Relaxed structures from a DFT study of an N vacancy near the interface of h-BN on monolayer WSe2

They can include metastable forms and reference structures, such as a clean host or a free molecule. Learned potentials proposed many of the starting structures, and made any amorphous part.

A reaction's end (B84HN83Se32W16, charge +2), relaxed in r2SCAN+rVV10:
216
Lattice="13.1978 0 0 0 11.4296 0 0 0 16.7688" pbc="T T T"
Se 1.305 2.219 1.571
Se 4.606 2.218 1.573
Se 7.902 2.223 1.577
Se 11.204 2.221 1.574
Se 2.954 5.075 1.573
Se 6.255 5.076 1.577
Se 9.551 5.077 1.583
Se 12.85 5.076 1.574
Se 1.307 7.932 1.572
Se 4.605 7.934 1.573
Se 7.907 7.932 1.578
Se 11.2 7.934 1.575
Se 2.954 10.791 1.571
Se 6.252 10.791 1.574
Se 9.551 10.793 1.573
Se 12.852 10.79 1.572
W 2.955 1.266 3.237
W 6.253 1.266 3.24
W 9.553 1.267 3.238
W 12.856 1.266 3.236
W 1.306 4.123 3.236
W 4.604 4.122 3.239
W 7.902 4.124 3.246
W 11.205 4.123 3.243
W 2.956 6.981 3.237
W 6.254 6.982 3.24
W 9.555 6.983 3.246
W 12.854 6.983 3.237
W 1.306 9.838 3.236
W 4.603 9.839 3.238
W 7.904 9.84 3.239
W 11.203 9.841 3.237
Se 1.306 2.219 4.9
Se 4.603 2.217 4.903
Se 7.902 2.216 4.904
Se 11.207 2.214 4.9
Se 2.953 5.075 4.901
Se 6.247 5.077 4.904
Se 9.554 5.076 4.914
Se 12.857 5.079 4.9
Se 1.308 7.934 4.901
Se 4.601 7.936 4.903
Se 7.901 7.936 4.904
Se 11.207 7.94 4.902
Se 2.953 10.791 4.902
Se 6.25 10.79 4.902
Se 9.552 10.792 4.901
Se 12.854 10.791 4.899
B 10.56 4.074 8.209
N 10.585 0.251 8.33
N 8.234 1.053 8.336
B 11.059 1.608 8.296
N 5.883 1.876 8.349
N 12.462 1.878 8.32
B 2.095 2.413 8.348
B 8.694 2.401 8.293
N 10.1 2.732 8.279
B 6.344 3.234 8.328
B 12.931 3.23 8.297
N 1.141 3.507 8.335
N 7.79 3.521 8.304
N 5.41 4.317 8.348
N 11.952 4.338 8.278
B 1.631 4.861 8.349
B 8.236 4.859 8.283
B 5.881 5.669 8.331
B 12.481 5.685 8.293
N 0.681 5.95 8.334
N 7.331 5.939 8.309
B 10.118 6.49 8.285
N 11.505 6.74 8.309
B 1.162 7.314 8.343
B 7.755 7.316 8.313
N 9.18 7.541 8.306
B 5.402 8.125 8.35
B 11.994 8.131 8.328
N 6.823 8.393 8.35
B 9.652 8.937 8.323
N 11.055 9.214 8.337
N 8.707 10.02 8.347
B 9.176 11.387 8.331
N 3.99 0.237 8.363
B 0.217 0.779 8.355
B 6.814 0.778 8.358
N 1.626 1.053 8.359
B 4.458 1.598 8.354
N 3.511 2.687 8.361
B 3.985 4.043 8.366
N 3.044 5.132 8.389
B 3.521 6.49 8.365
N 4.945 6.758 8.353
N 2.576 7.579 8.357
N 0.206 8.393 8.353
B 3.046 8.943 8.356
N 4.462 9.213 8.36
B 0.685 9.759 8.368
B 7.289 9.76 8.362
N 2.099 10.029 8.366
B 4.931 10.576 8.37
B 11.53 10.585 8.35
N 6.35 10.848 8.393
N 12.939 10.851 8.387
B 2.573 11.392 8.359
H 10.657 3.979 10.357
N 10.634 4.002 11.395
B 4.031 0.198 11.64
N 0.259 0.742 11.647
N 6.858 0.74 11.646
B 1.679 1.013 11.65
N 4.505 1.559 11.636
B 5.915 1.827 11.644
B 3.567 2.647 11.646
B 10.138 2.58 11.644
N 6.392 3.192 11.635
N 4.036 4.008 11.637
B 5.445 4.282 11.641
B 12.114 4.29 11.645
N 8.271 4.826 11.639
B 3.097 5.099 11.649
B 9.646 5.143 11.624
N 5.915 5.643 11.636
N 3.561 6.459 11.637
N 10.156 6.458 11.641
B 4.971 6.734 11.639
N 1.206 7.275 11.647
N 7.799 7.275 11.637
B 2.622 7.549 11.643
N 5.443 8.091 11.631
N 12.043 8.084 11.638
B 0.264 8.362 11.646
B 6.852 8.366 11.64
N 3.088 8.908 11.633
N 9.685 8.905 11.643
B 4.5 9.181 11.636
B 11.099 9.174 11.65
N 0.73 9.721 11.637
N 7.328 9.722 11.636
B 2.147 9.995 11.64
N 4.972 10.539 11.633
B 6.382 10.808 11.644
B 12.988 10.806 11.65
N 2.617 11.356 11.637
B 10.626 0.178 11.671
B 8.263 0.997 11.667
N 11.101 1.55 11.668
B 12.524 1.821 11.667
N 2.151 2.374 11.651
N 8.743 2.368 11.658
N 12.995 3.189 11.669
B 1.225 3.463 11.671
B 7.793 3.46 11.651
N 1.68 4.824 11.658
N 12.522 5.64 11.66
B 0.752 5.918 11.668
B 7.317 5.923 11.651
B 11.578 6.735 11.653
B 9.205 7.557 11.654
B 8.738 9.991 11.651
N 11.572 10.532 11.65
N 9.214 11.351 11.656
N 9.698 5.089 14.827
N 4.042 0.191 14.908
N 10.641 0.191 14.898
B 0.273 0.733 14.896
B 6.868 0.733 14.897
N 1.685 1.006 14.903
N 8.284 1.006 14.895
B 11.113 1.55 14.895
B 4.512 1.551 14.912
N 5.927 1.823 14.907
N 12.526 1.823 14.894
B 2.156 2.366 14.908
B 8.752 2.367 14.891
N 3.569 2.64 14.9
N 10.168 2.64 14.86
B 6.396 3.183 14.907
B 12.999 3.183 14.898
N 1.213 3.457 14.898
N 7.812 3.457 14.885
B 4.04 4 14.893
B 10.64 4.001 14.866
N 5.454 4.272 14.898
N 12.053 4.272 14.864
B 1.686 4.817 14.894
B 8.281 4.817 14.877
N 3.099 5.089 14.87
B 5.925 5.633 14.905
B 12.527 5.635 14.893
N 0.742 5.906 14.897
N 7.341 5.905 14.891
B 3.57 6.449 14.899
B 10.169 6.451 14.878
N 4.984 6.721 14.903
N 11.583 6.721 14.884
B 1.214 7.267 14.909
B 7.811 7.267 14.902
N 2.628 7.538 14.91
N 9.227 7.538 14.896
B 5.455 8.082 14.908
B 12.055 8.084 14.904
N 0.27 8.355 14.897
N 6.869 8.355 14.896
B 3.099 8.899 14.915
B 9.698 8.9 14.91
N 4.513 9.171 14.907
N 11.112 9.172 14.903
B 0.743 9.715 14.894
B 7.34 9.715 14.893
N 2.155 9.986 14.903
N 8.755 9.987 14.9
B 4.984 10.532 14.899
B 11.585 10.532 14.896
N 6.399 10.804 14.871
N 12.998 10.804 14.869
B 2.628 11.347 14.911
B 9.226 11.347 14.906

A reaction's end (B84HN83Se32W16, charge +2), relaxed in HSE06+D3(BJ):
216
Lattice="13.1978 0 0 0 11.4296 0 0 0 16.7688" pbc="T T T"
Se 1.254 2.147 1.601
Se 4.558 2.145 1.601
Se 7.856 2.153 1.611
Se 11.155 2.151 1.612
Se 2.904 5 1.603
Se 6.209 5.003 1.611
Se 9.504 5.003 1.625
Se 12.797 5.003 1.611
Se 1.256 7.857 1.601
Se 4.557 7.86 1.601
Se 7.861 7.858 1.612
Se 11.149 7.86 1.611
Se 2.905 10.719 1.598
Se 6.205 10.718 1.603
Se 9.503 10.722 1.606
Se 12.8 10.718 1.603
W 2.906 1.194 3.249
W 2.907 6.907 3.249
W 1.257 9.765 3.249
W 4.553 9.766 3.249
W 6.205 1.193 3.253
W 9.505 1.195 3.258
W 12.807 1.192 3.254
W 1.256 4.05 3.253
W 4.554 4.048 3.253
W 7.854 4.052 3.269
W 11.156 4.051 3.27
W 6.205 6.911 3.256
W 9.506 6.909 3.269
W 12.806 6.91 3.256
W 7.855 9.767 3.255
W 11.153 9.769 3.255
Se 1.259 2.145 4.899
Se 4.554 2.142 4.898
Se 7.851 2.14 4.905
Se 11.161 2.137 4.905
Se 2.904 5.003 4.897
Se 6.195 5.007 4.903
Se 9.503 5.004 4.929
Se 12.812 5.007 4.904
Se 1.263 7.862 4.897
Se 4.55 7.865 4.898
Se 7.851 7.865 4.905
Se 11.16 7.869 4.904
Se 2.904 10.719 4.896
Se 6.198 10.716 4.897
Se 9.503 10.72 4.902
Se 12.807 10.716 4.897
N 7.802 3.428 8.248
B 7.967 4.758 8.227
N 7.321 5.932 8.246
N 4.035 0.187 8.297
N 10.638 0.199 8.285
B 0.274 0.731 8.308
B 6.861 0.725 8.303
N 1.679 1.005 8.302
N 8.283 1.003 8.288
B 4.493 1.541 8.294
B 11.124 1.542 8.278
N 5.915 1.811 8.288
N 12.522 1.828 8.287
B 8.751 2.335 8.268
B 2.152 2.36 8.298
N 3.561 2.636 8.305
N 10.152 2.664 8.28
B 6.337 3.157 8.274
B 13.02 3.168 8.285
N 1.213 3.457 8.293
B 10.744 3.914 8.287
B 4.015 3.993 8.313
N 5.439 4.268 8.291
N 12.062 4.286 8.285
B 1.687 4.815 8.305
N 3.091 5.089 8.332
H 9.855 5.123 8.304
B 5.861 5.635 8.273
B 12.561 5.642 8.281
N 0.746 5.91 8.288
B 3.55 6.452 8.308
B 10.235 6.573 8.278
N 4.968 6.728 8.292
N 11.598 6.718 8.281
B 1.216 7.276 8.29
B 7.796 7.298 8.263
N 2.622 7.542 8.296
N 9.223 7.515 8.268
B 5.441 8.091 8.291
B 12.071 8.112 8.285
N 0.269 8.36 8.298
N 6.866 8.358 8.294
B 3.093 8.903 8.297
B 9.705 8.917 8.282
N 4.509 9.173 8.297
N 11.11 9.174 8.287
B 0.744 9.723 8.315
B 7.336 9.724 8.311
N 2.151 9.987 8.307
N 8.755 9.982 8.298
B 4.978 10.533 8.309
B 11.588 10.541 8.302
N 6.397 10.803 8.331
N 12.993 10.807 8.33
B 2.622 11.345 8.3
B 9.23 11.342 8.288
N 8.28 4.822 11.549
B 4.037 0.196 11.642
B 10.636 0.194 11.623
N 0.267 0.741 11.628
N 6.866 0.74 11.617
B 1.682 1.012 11.641
B 8.278 1.01 11.617
N 4.509 1.557 11.629
N 11.108 1.556 11.603
B 5.921 1.827 11.626
B 12.524 1.828 11.624
N 2.153 2.373 11.631
N 8.751 2.373 11.584
B 3.566 2.645 11.637
B 10.166 2.642 11.596
N 6.395 3.189 11.598
N 12.994 3.19 11.608
B 1.212 3.462 11.631
B 7.807 3.459 11.593
N 4.038 4.006 11.623
N 10.637 4.006 11.558
B 5.45 4.278 11.618
B 12.054 4.278 11.601
N 1.682 4.823 11.623
B 3.096 5.095 11.634
B 9.694 5.094 11.574
N 5.924 5.639 11.598
N 12.523 5.639 11.593
B 0.741 5.912 11.625
B 7.335 5.912 11.593
N 3.567 6.456 11.626
N 10.166 6.455 11.558
B 4.979 6.729 11.626
B 11.583 6.729 11.6
N 1.21 7.272 11.624
N 7.809 7.271 11.585
B 2.624 7.545 11.638
B 9.222 7.546 11.596
N 5.452 8.088 11.619
N 12.051 8.088 11.607
B 0.269 8.361 11.632
B 6.863 8.362 11.619
N 3.095 8.905 11.635
N 9.694 8.904 11.602
B 4.508 9.178 11.638
B 11.109 9.177 11.621
N 0.738 9.721 11.632
N 7.337 9.72 11.616
B 2.153 9.994 11.643
B 8.75 9.993 11.622
N 4.98 10.537 11.632
N 11.579 10.537 11.62
B 6.393 10.809 11.632
B 12.994 10.809 11.636
N 2.624 11.354 11.638
N 9.222 11.353 11.612
B 10.641 4.005 14.948
N 3.1 5.093 14.94
N 9.699 5.093 14.928
N 6.399 10.808 14.939
N 12.998 10.808 14.94
N 4.043 0.195 14.977
N 10.642 0.195 14.969
B 0.272 0.738 14.963
B 6.87 0.738 14.96
N 1.686 1.01 14.972
N 8.285 1.011 14.963
B 4.513 1.556 14.976
B 11.113 1.556 14.97
N 5.928 1.827 14.972
N 12.527 1.827 14.972
B 2.156 2.372 14.974
B 8.755 2.372 14.965
N 3.57 2.644 14.966
N 10.169 2.644 14.955
B 6.399 3.188 14.97
B 12.998 3.188 14.972
N 1.214 3.461 14.973
N 7.813 3.461 14.962
B 4.041 4.005 14.956
N 5.456 4.276 14.96
N 12.055 4.276 14.956
B 1.686 4.821 14.964
B 8.285 4.822 14.954
B 5.927 5.637 14.967
B 12.527 5.637 14.967
N 0.743 5.91 14.972
N 7.342 5.91 14.963
B 3.571 6.453 14.962
B 10.17 6.454 14.954
N 4.985 6.725 14.966
N 11.584 6.725 14.96
B 1.214 7.271 14.975
B 7.813 7.271 14.967
N 2.629 7.542 14.976
N 9.228 7.542 14.964
B 5.456 8.087 14.971
B 12.055 8.087 14.969
N 0.271 8.359 14.964
N 6.87 8.359 14.961
B 3.099 8.903 14.978
B 9.699 8.903 14.969
N 4.514 9.176 14.975
N 11.113 9.176 14.969
B 0.743 9.72 14.958
B 7.341 9.72 14.954
N 2.156 9.991 14.968
N 8.755 9.991 14.959
B 4.985 10.536 14.966
B 11.585 10.536 14.962
B 2.628 11.352 14.976
B 9.227 11.352 14.968

A reaction's end (B84HN83Se32W16, charge +2), relaxed in HSE06+D3(BJ):
216
Lattice="13.1978 0 0 0 11.4296 0 0 0 16.7688" pbc="T T T"
Se 1.403 2.177 1.585
Se 4.704 2.174 1.586
Se 8.001 2.182 1.592
Se 11.302 2.178 1.591
Se 3.054 5.031 1.587
Se 6.354 5.032 1.591
Se 9.652 5.033 1.601
Se 12.947 5.032 1.59
Se 1.404 7.888 1.585
Se 4.703 7.892 1.586
Se 8.005 7.887 1.592
Se 11.298 7.891 1.591
Se 3.053 10.747 1.584
Se 6.353 10.748 1.588
Se 9.65 10.749 1.587
Se 12.952 10.747 1.586
W 3.053 1.222 3.233
W 6.352 1.223 3.236
W 9.652 1.224 3.237
W 12.955 1.223 3.234
W 1.405 4.08 3.234
W 4.703 4.078 3.235
W 8.001 4.082 3.246
W 11.304 4.079 3.244
W 3.055 6.938 3.234
W 6.351 6.939 3.237
W 9.654 6.94 3.246
W 12.953 6.939 3.236
W 1.405 9.794 3.233
W 4.702 9.796 3.234
W 8.003 9.796 3.236
W 11.302 9.799 3.235
Se 1.405 2.177 4.881
Se 4.701 2.172 4.883
Se 8 2.173 4.884
Se 11.305 2.168 4.882
Se 3.053 5.032 4.88
Se 6.345 5.034 4.884
Se 9.653 5.033 4.899
Se 12.957 5.035 4.883
Se 1.406 7.89 4.881
Se 4.7 7.894 4.882
Se 7.998 7.894 4.884
Se 11.307 7.899 4.883
Se 3.052 10.747 4.881
Se 6.35 10.746 4.881
Se 9.651 10.748 4.882
Se 12.955 10.747 4.879
B 10.536 4.102 8.143
B 11.033 1.639 8.226
B 8.668 2.433 8.219
N 10.075 2.763 8.21
B 12.905 3.261 8.231
N 7.763 3.553 8.229
N 11.926 4.369 8.213
B 8.206 4.89 8.209
B 12.455 5.716 8.223
N 7.304 5.971 8.234
B 10.092 6.524 8.215
N 11.479 6.772 8.24
B 7.729 7.348 8.235
N 9.154 7.574 8.234
B 9.626 8.969 8.248
N 3.964 0.269 8.289
N 10.559 0.282 8.258
B 0.191 0.811 8.285
B 6.788 0.81 8.286
N 1.6 1.085 8.289
N 8.208 1.085 8.266
B 4.432 1.63 8.278
N 5.857 1.907 8.279
N 12.437 1.91 8.257
B 2.069 2.445 8.272
N 3.485 2.718 8.283
B 6.318 3.266 8.254
N 1.115 3.539 8.263
B 3.958 4.075 8.288
N 5.383 4.348 8.271
B 1.605 4.893 8.276
N 3.017 5.163 8.314
B 5.854 5.701 8.255
N 0.654 5.981 8.262
B 3.494 6.522 8.293
N 4.918 6.789 8.28
B 1.136 7.345 8.268
N 2.55 7.611 8.287
B 5.375 8.156 8.271
B 11.968 8.162 8.25
N 0.18 8.425 8.274
N 6.797 8.425 8.268
B 3.019 8.974 8.282
N 4.436 9.244 8.284
N 11.029 9.246 8.261
B 0.659 9.791 8.291
B 7.263 9.792 8.283
N 2.072 10.061 8.29
N 8.681 10.053 8.27
B 4.905 10.607 8.295
B 11.504 10.616 8.275
N 6.324 10.88 8.317
N 12.912 10.883 8.312
B 2.547 11.423 8.285
B 9.15 11.419 8.257
H 10.63 4.009 10.345
N 10.607 4.032 11.379
B 4.004 0.227 11.641
N 0.232 0.772 11.648
N 6.831 0.769 11.647
N 4.479 1.588 11.638
B 5.888 1.857 11.646
B 10.111 2.608 11.631
B 3.54 2.676 11.647
N 6.366 3.221 11.636
B 7.766 3.489 11.647
N 4.009 4.038 11.64
B 5.418 4.311 11.643
B 12.087 4.319 11.633
N 8.244 4.856 11.634
B 9.618 5.173 11.612
N 5.888 5.672 11.638
N 3.534 6.488 11.639
N 10.129 6.487 11.635
B 4.944 6.763 11.642
B 11.551 6.764 11.649
N 1.179 7.304 11.648
N 7.772 7.304 11.639
B 2.595 7.579 11.645
N 5.416 8.121 11.634
N 12.016 8.113 11.64
B 0.237 8.392 11.649
B 6.824 8.395 11.643
N 3.061 8.937 11.635
N 9.658 8.934 11.646
B 4.473 9.21 11.638
N 0.703 9.751 11.64
N 7.301 9.751 11.639
B 2.12 10.025 11.641
N 4.945 10.569 11.635
B 6.355 10.837 11.645
N 2.589 11.386 11.638
B 10.599 0.207 11.669
B 1.653 1.043 11.65
B 8.236 1.026 11.665
N 11.074 1.579 11.661
B 12.497 1.85 11.662
N 2.124 2.404 11.652
N 8.716 2.398 11.652
N 12.968 3.219 11.662
B 1.198 3.493 11.669
N 1.653 4.854 11.657
B 3.071 5.128 11.65
N 12.495 5.669 11.654
B 0.725 5.948 11.666
B 7.29 5.953 11.65
B 9.178 7.586 11.654
B 11.072 9.203 11.652
B 8.71 10.02 11.653
N 11.545 10.561 11.652
B 12.961 10.836 11.652
N 9.187 11.38 11.657
N 10.138 2.672 14.936
B 10.609 4.032 14.94
N 12.023 4.304 14.936
B 8.251 4.849 14.946
N 3.068 5.121 14.934
N 9.667 5.121 14.901
B 10.139 6.483 14.944
N 11.553 6.753 14.949
N 6.368 10.836 14.936
N 12.967 10.836 14.933
N 4.011 0.223 14.971
N 10.611 0.223 14.961
B 0.242 0.765 14.956
B 6.838 0.765 14.957
N 1.654 1.038 14.964
N 8.253 1.038 14.957
B 4.482 1.583 14.976
B 11.082 1.582 14.962
N 5.897 1.855 14.966
N 12.496 1.855 14.954
B 2.126 2.398 14.974
B 8.722 2.398 14.96
N 3.538 2.672 14.969
B 6.365 3.215 14.971
B 12.968 3.215 14.963
N 1.182 3.489 14.964
N 7.781 3.489 14.954
B 4.009 4.032 14.96
N 5.424 4.303 14.964
B 1.655 4.849 14.959
B 5.895 5.665 14.97
B 12.497 5.666 14.96
N 0.712 5.938 14.962
N 7.311 5.938 14.958
B 3.539 6.481 14.96
N 4.954 6.752 14.965
B 1.184 7.299 14.974
B 7.781 7.299 14.97
N 2.598 7.57 14.97
N 9.197 7.57 14.958
B 5.424 8.114 14.975
B 12.024 8.116 14.971
N 0.239 8.387 14.966
N 6.838 8.386 14.967
B 3.068 8.931 14.978
B 9.667 8.932 14.974
N 4.482 9.203 14.973
N 11.081 9.204 14.969
B 0.712 9.747 14.961
B 7.309 9.747 14.96
N 2.125 10.018 14.969
N 8.724 10.019 14.966
B 4.954 10.564 14.964
B 11.554 10.564 14.961
B 2.598 11.379 14.975
B 9.196 11.379 14.97
